Relaxed point defects in Hf3ZrO8 (P1)

Each is one defect in a periodic cell, named by the atoms that it adds and removes. Nearby atoms may have rearranged, and its site needn't be the most stable one. Unless it was free, the lattice is the bulk crystal's, which may come from another functional.

Zr in place of one O atom (Hf24O63Zr9, charge +1, atomic moments summing to 0.6 μB), loosely relaxed in r2SCAN:
96
Lattice="-0.0023 -0.0165 10.5124 10.0809 -0.0064 5.2557 -0.0294 10.1297 5.2562" pbc="T T T"
O 0.982 0.813 1.723
O 4.043 1.235 3.662
O 6.711 0.742 4.336
O 1.626 0.838 4.27
O 1.634 5.891 4.372
Hf 0.016 0.018 5.22
Hf 2.627 2.458 5.233
Hf 4.986 5.007 5.219
O 5.989 3.208 5.759
O 0.978 3.381 5.825
O 1.083 8.43 5.874
O 8.667 1.266 6.242
O 3.758 1.198 6.327
O 3.653 6.297 6.269
O 3.707 3.769 6.579
O 1.115 0.903 6.883
O 6.047 0.702 6.994
O 0.967 5.833 6.994
O 5.988 5.756 6.974
Hf 9.773 2.528 7.522
Hf 5.063 7.541 7.526
Hf 5.082 2.509 7.563
Zr 2.674 9.93 7.847
Zr 2.662 5.088 7.879
Zr 7.692 5.111 7.871
O 6.762 3.227 8.4
O 1.642 3.281 8.441
O 6.729 8.281 8.414
O 1.635 8.226 8.495
O 9.034 1.238 8.929
O 4.054 1.251 8.908
O 4.05 6.316 8.924
O 9.077 6.354 8.92
O 4.078 3.776 9.134
O 9.08 3.801 9.114
O 4.046 8.807 9.136
O 1.662 0.743 9.586
O 6.702 0.724 9.627
O 6.699 5.797 9.632
O 1.683 5.764 9.677
Hf 2.687 2.521 10.076
Hf 7.724 2.52 10.17
Hf 2.673 7.572 10.2
Hf 7.728 7.605 10.164
Hf 0.024 0.011 10.524
Hf 5.032 5.043 10.505
Hf -0.016 5.057 10.519
Hf 10.064 5.095 10.487
Hf 5.032 10.11 10.481
O 6.061 3.253 11.034
O 6.074 8.349 11.059
O 1.051 8.434 11.098
O 1.051 3.278 11.193
O 3.687 1.232 11.493
O 8.755 1.274 11.528
O 3.708 6.339 11.529
O 8.71 6.355 11.535
O 8.685 3.802 11.738
O 3.69 8.83 11.74
O 8.737 8.862 11.736
O 3.69 3.788 11.76
O 6.073 0.701 12.215
O 6.028 5.802 12.245
O 0.953 5.886 12.221
Hf 5.14 2.441 12.751
Hf 10.036 2.566 12.793
Hf -0.02 7.621 12.795
Hf 5.048 7.593 12.781
Hf 10.045 7.587 12.794
Zr 2.431 2.435 12.996
Zr 7.707 5.09 13.138
Zr 2.658 5.249 13.123
Zr 2.663 10.101 13.113
Zr 7.667 10.076 13.12
O 6.682 3.296 13.712
O 1.671 8.31 13.702
O 6.733 8.259 13.678
O 9.1 1.264 14.154
O 4.121 6.34 14.22
O 9.098 6.323 14.192
O 3.742 3.758 14.426
O 9.106 3.777 14.378
O 4.057 8.848 14.369
O 9.096 8.843 14.392
O 6.711 5.757 14.924
Hf 7.69 2.531 15.383
Hf 2.697 7.598 15.433
Hf 7.723 7.571 15.429
Hf 5.028 10.089 15.739
O 6.078 8.315 16.314
O 8.708 6.347 16.805
O 8.621 3.827 16.92
O 3.745 8.78 16.973
O 8.741 8.867 16.997
Zr 7.729 10.099 18.376
O 9.1 8.854 19.652

Zr in place of one O atom (Hf24O63Zr9, charge +5, atomic moments summing to 0.8 μB), loosely relaxed in r2SCAN:
96
Lattice="-0.0023 -0.0165 10.5124 10.0809 -0.0064 5.2557 -0.0294 10.1297 5.2562" pbc="T T T"
O 0.997 0.77 1.696
Hf -0.001 2.537 2.287
O 1.661 3.223 3.205
O 3.929 1.416 3.496
O 1.61 0.61 4.294
O 6.728 0.827 4.352
O 1.608 5.841 4.381
O 3.816 3.809 4.548
Zr 5.149 2.16 4.998
Hf 2.293 2.363 4.976
Hf -0.016 10.096 5.254
O 0.984 8.355 5.825
O 0.994 3.447 5.915
O 6.149 3.537 6.103
O 8.744 1.264 6.281
O 3.637 6.195 6.386
O 3.695 1.985 6.492
O 6.032 0.769 6.78
O 1.143 0.941 6.811
O 0.961 5.849 7.037
O 6.071 5.961 7.036
Hf 0.004 2.569 7.553
Hf 4.973 7.595 7.572
Zr 2.618 10.105 7.79
Zr 7.698 5.072 7.869
Hf 5.276 2.257 8.018
Zr 2.572 5.132 8.027
O 1.659 3.318 8.468
O 6.868 3.323 8.517
O 1.643 8.272 8.452
O 6.503 8.516 8.705
O 9.053 1.255 8.938
O 9.076 6.34 8.94
O 3.952 1.097 8.966
O 4.047 6.341 9.016
O 4.083 3.733 9.097
O 3.95 8.855 9.074
O 9.193 3.799 9.16
O 6.478 0.988 9.41
O 1.588 0.761 9.557
O 6.712 5.81 9.649
O 1.663 5.846 9.688
Hf 2.619 2.49 10.154
Hf 7.841 2.578 10.177
Hf 7.822 7.509 10.172
Hf 2.648 7.64 10.217
Hf 5.369 9.516 10.311
Hf -0.011 5.086 10.548
Hf 5.017 5.115 10.538
Hf 10.054 5.113 10.54
O 6.12 3.325 11.02
O 1.006 3.275 11.069
O 1.028 8.409 11.151
O 6.184 8.028 11.267
O 3.709 1.188 11.435
O 8.752 1.243 11.555
O 8.682 6.315 11.598
O 3.635 6.384 11.61
O 8.693 8.855 11.742
O 3.795 8.972 11.699
O 3.684 3.77 11.775
O 8.683 3.767 11.788
O 6.101 0.698 12.112
O 5.946 5.694 12.341
O 0.995 5.792 12.283
Hf 5.09 2.427 12.464
Hf -0.019 7.569 12.814
Hf 10.051 7.605 12.834
Hf 4.979 7.533 12.901
Zr 7.762 0.01 13.117
Zr 7.69 5.088 13.128
Zr 2.59 10.063 13.114
Zr 7.692 10.11 13.103
Zr 2.629 5.013 13.197
O 1.635 8.325 13.726
O 6.607 8.449 13.813
O 6.433 3.177 13.927
O 9.106 1.294 14.185
O 9.074 6.345 14.204
O 4.041 6.242 14.252
O 9.083 3.825 14.36
O 3.978 8.738 14.393
O 9.043 8.864 14.386
O 6.723 5.872 14.873
Hf 7.727 7.597 15.448
Hf 7.975 2.557 15.453
Hf 2.617 7.525 15.465
Hf 5.003 9.978 15.702
Hf 5.122 5.214 15.816
Hf 10.003 10.072 15.768
O 6.055 8.308 16.402
O 8.737 6.333 16.806
O 8.771 3.788 17
O 3.647 8.769 16.98
O 8.694 8.835 17.022
O 9.054 8.851 19.607

Zr in place of one O atom (Hf24O63Zr9, charge -1, atomic moments summing to 0.7 μB), loosely relaxed in r2SCAN:
96
Lattice="-0.0023 -0.0165 10.5124 10.0809 -0.0064 5.2557 -0.0294 10.1297 5.2562" pbc="T T T"
O 0.966 0.726 1.719
Hf 0.001 2.511 2.287
O 1.678 3.153 3.167
O 3.943 1.233 3.54
O 1.589 0.58 4.332
O 6.677 0.843 4.407
O 1.563 5.918 4.376
Zr 5.119 2.574 4.825
Hf 2.406 2.386 4.924
O 0.955 3.386 5.847
O 0.989 8.363 5.814
O 6.46 3.71 6.082
O 3.718 1.252 6.18
O 8.716 1.274 6.301
O 3.564 6.394 6.344
O 3.857 3.795 6.432
O 1.043 0.83 6.913
O 6.05 0.751 6.981
O 0.939 5.793 7.023
O 6.016 5.991 7.065
Hf 5.093 2.528 7.602
Hf 4.975 7.668 7.568
Zr 2.678 0.013 7.845
Zr 2.691 5.048 7.819
Zr 7.629 4.991 7.791
Zr 2.612 10.093 7.831
Zr 7.714 0.002 7.873
O 1.723 3.198 8.365
O 1.652 8.224 8.419
O 6.772 3.201 8.508
O 6.615 8.424 8.512
O 4.056 1.246 8.878
O 4.045 6.328 8.922
O 9.006 6.332 8.886
O 9.099 1.265 8.953
O 4.073 3.795 9.101
O 9.121 3.791 9.143
O 3.968 8.815 9.135
O 1.671 0.695 9.608
O 1.716 5.733 9.626
O 6.69 5.794 9.626
O 6.726 0.736 9.654
Hf 2.682 2.525 10.12
Hf 7.705 7.569 10.145
Hf 7.77 2.546 10.194
Hf 2.636 7.531 10.183
Hf 5.007 5.081 10.496
Hf 10.027 5.111 10.498
Hf 4.999 9.965 10.496
Hf 0.054 5.07 10.552
O 1.024 3.208 11.02
O 6.102 3.33 11.039
O 0.973 8.308 11.059
O 6.058 8.293 11.107
O 3.661 1.221 11.428
O 3.704 6.341 11.548
O 8.683 6.348 11.536
O 8.717 1.264 11.585
O 3.641 3.757 11.646
O 8.688 3.793 11.762
O 3.664 8.834 11.76
O 8.7 8.861 11.752
O 6.02 0.674 12.236
O 1.002 5.784 12.256
O 6.012 5.792 12.263
Hf 4.993 2.488 12.577
Hf 10.061 2.563 12.797
Hf -0.007 7.516 12.805
Hf 5.007 7.559 12.816
Hf 10.043 7.579 12.801
Zr 7.706 0.015 13.164
Zr 7.684 5.064 13.153
Zr 2.765 4.903 13.274
O 6.711 3.227 13.748
O 6.679 8.334 13.7
O 1.63 8.351 13.672
O 9.134 1.265 14.202
O 4.071 6.313 14.249
O 9.096 6.339 14.187
O 9.161 3.817 14.364
O 4.018 8.836 14.369
O 9.065 8.85 14.395
O 6.725 5.875 14.865
Hf 2.618 7.606 15.404
Hf 7.714 7.598 15.432
Hf 7.881 2.584 15.452
Hf 5.019 10.086 15.721
Hf 5.05 5.284 15.831
Hf 9.992 10.076 15.794
O 6.024 8.323 16.318
O 8.707 6.312 16.766
O 8.881 3.798 17.037
O 8.694 8.835 17.046
O 3.658 8.858 16.978
O 9.048 8.84 19.659
Hf 10.046 10.102 21.015

Zr in place of one O atom (Hf24O63Zr9, charge -3, atomic moments summing to 0.7 μB), loosely relaxed in r2SCAN:
96
Lattice="-0.0023 -0.0165 10.5124 10.0809 -0.0064 5.2557 -0.0294 10.1297 5.2562" pbc="T T T"
O 0.929 0.701 1.781
Hf 0.045 2.532 2.298
O 1.719 3.203 3.157
O 3.941 1.286 3.629
O 1.58 0.651 4.386
Zr 5.238 2.854 4.432
O 1.654 5.834 4.372
O 6.683 0.815 4.519
Hf 2.547 2.463 4.926
Hf 4.95 0.038 5.325
O 0.971 3.311 5.832
O 0.989 8.341 5.819
O 6.467 3.629 6.012
O 3.854 3.755 6.333
O 3.453 1.183 6.383
O 8.703 1.263 6.364
O 3.552 6.381 6.351
O 0.887 0.734 7.032
O 0.969 5.766 7.024
O 5.959 0.673 7.099
O 6.004 5.945 7.096
Hf 5.066 2.489 7.486
Hf 5.013 7.702 7.567
Zr 7.652 5.018 7.806
Zr 2.723 5.051 7.814
Zr 2.617 0.005 7.899
Zr 7.716 0.018 7.92
Zr 2.621 10.108 7.877
O 1.707 3.191 8.361
O 1.654 8.231 8.432
O 6.731 3.197 8.497
O 6.677 8.371 8.477
O 4.051 1.278 8.931
O 9.043 6.327 8.897
O 4.063 6.378 8.93
O 9.103 1.31 8.985
O 4.096 3.822 9.035
O 9.133 3.809 9.123
O 3.994 8.879 9.151
O 1.777 5.698 9.637
O 6.703 5.809 9.605
O 1.657 0.683 9.652
O 6.739 0.754 9.713
Hf 2.69 2.526 10.094
Hf 7.803 2.576 10.161
Hf 2.639 7.572 10.176
Hf 7.672 7.58 10.203
Hf 0.038 5.097 10.523
Hf 4.986 5.142 10.456
Hf 10.057 5.11 10.509
Hf 10.05 10.095 10.551
O 1.01 3.177 11.005
O 0.954 8.312 11.052
O 6.025 8.418 11.067
O 6.239 3.559 11.151
O 3.505 1.155 11.49
O 8.766 6.383 11.491
O 8.653 1.285 11.604
O 3.655 3.745 11.556
O 3.684 6.336 11.561
O 8.739 3.817 11.716
O 3.608 8.83 11.75
O 8.687 8.861 11.798
O 6.064 6.024 12.116
O 1.006 5.788 12.242
O 5.923 0.44 12.301
Hf 5.062 2.348 12.342
Hf 10.031 2.567 12.801
Hf 10.017 7.53 12.821
Hf 5.015 7.657 12.765
Zr 7.29 4.728 13.071
Zr 7.698 0.041 13.226
Zr 2.867 4.916 13.215
O 6.943 2.696 13.479
O 1.598 8.295 13.696
O 6.673 8.368 13.717
O 4.096 6.379 14.222
O 9.182 1.252 14.275
O 9.263 6.416 14.328
O 9.084 3.837 14.354
O 3.977 8.865 14.366
O 9.048 8.91 14.401
O 6.818 5.863 14.813
Hf 2.621 7.593 15.415
Hf 7.76 7.594 15.402
Hf 7.942 2.529 15.481
Hf 4.99 10.085 15.727
Hf 5.109 5.395 15.783
Hf 9.989 10.112 15.828
O 5.991 8.225 16.262
O 8.67 6.306 16.81
O 8.895 3.799 17.042
O 3.64 8.836 16.987
O 8.672 8.849 17.057
Hf 10.046 7.513 18.057
O 9.024 8.846 19.701

Zr in place of one O atom (Hf24O63Zr9, charge -5, atomic moments summing to 0.7 μB), loosely relaxed in r2SCAN:
96
Lattice="-0.0023 -0.0165 10.5124 10.0809 -0.0064 5.2557 -0.0294 10.1297 5.2562" pbc="T T T"
O 0.911 0.706 1.792
Hf 0.036 2.549 2.289
O 1.725 3.193 3.148
O 3.95 1.285 3.625
O 1.598 0.661 4.393
Zr 5.305 2.818 4.408
O 1.653 5.834 4.372
O 6.703 0.793 4.563
Hf 2.595 2.497 4.919
Hf 4.945 0.067 5.358
O 0.973 3.295 5.816
O 0.993 8.36 5.819
O 6.419 3.628 6.11
O 3.822 3.761 6.323
O 3.565 6.384 6.35
O 3.413 1.178 6.396
O 8.683 1.295 6.383
O 0.878 0.729 7.042
O 0.982 5.761 7.025
O 5.946 0.636 7.146
O 5.994 5.964 7.108
Hf 5.076 2.47 7.433
Hf 5.019 7.735 7.56
Zr 7.622 4.993 7.798
Zr 2.744 5.058 7.814
Zr 2.611 0.001 7.905
Zr 7.73 0.042 7.93
Zr 2.617 10.113 7.882
O 1.708 3.196 8.355
O 1.663 8.231 8.431
O 6.737 3.164 8.524
O 6.69 8.363 8.481
O 4.035 1.274 8.935
O 9.035 6.326 8.874
O 4.073 6.397 8.934
O 9.124 1.328 9.002
O 4.097 3.835 9.027
O 9.136 3.815 9.108
O 3.994 8.891 9.156
O 1.796 5.697 9.642
O 6.709 5.805 9.61
O 1.644 0.683 9.655
O 6.785 0.713 9.745
Hf 2.697 2.527 10.08
Hf 7.794 2.578 10.181
Hf 2.651 7.574 10.182
Hf 7.668 7.582 10.201
Hf 0.041 5.112 10.521
Hf 4.997 5.145 10.484
Hf 10.058 5.106 10.497
Hf 10.031 -0.009 10.573
Hf 10.03 10.115 10.558
O 1.003 3.179 10.997
O 0.96 8.323 11.049
O 6.235 3.581 11.142
O 6.022 8.417 11.064
O 8.832 6.428 11.442
O 3.463 1.15 11.504
O 3.637 3.726 11.541
O 8.671 1.282 11.604
O 3.681 6.331 11.572
O 8.729 3.821 11.701
O 3.607 8.821 11.756
O 8.685 8.88 11.8
O 6.078 6.04 12.134
O 1.002 5.803 12.228
O 5.838 0.329 12.344
Hf 5.065 2.31 12.305
Hf 10.025 2.584 12.79
Hf 10.023 7.531 12.811
Hf 5.04 7.655 12.772
Zr 7.171 4.587 13.134
Zr 7.662 0.087 13.236
Zr 2.913 4.889 13.229
O 6.949 2.448 13.335
O 1.591 8.288 13.695
O 6.683 8.387 13.716
O 4.101 6.392 14.234
O 9.194 1.267 14.286
O 9.09 3.855 14.306
O 9.318 6.461 14.366
O 3.968 8.869 14.368
O 9.062 8.93 14.392
O 6.803 5.928 14.803
Hf 7.933 2.578 15.434
Hf 2.625 7.593 15.416
Hf 7.765 7.613 15.394
Hf 4.989 10.107 15.726
Hf 5.139 5.38 15.777
O 5.987 8.215 16.252
O 8.655 6.315 16.809
O 8.89 3.823 17.021
O 3.62 8.834 16.975
O 8.669 8.864 17.054
Hf 10.03 7.521 18.052
O 9.021 8.861 19.699
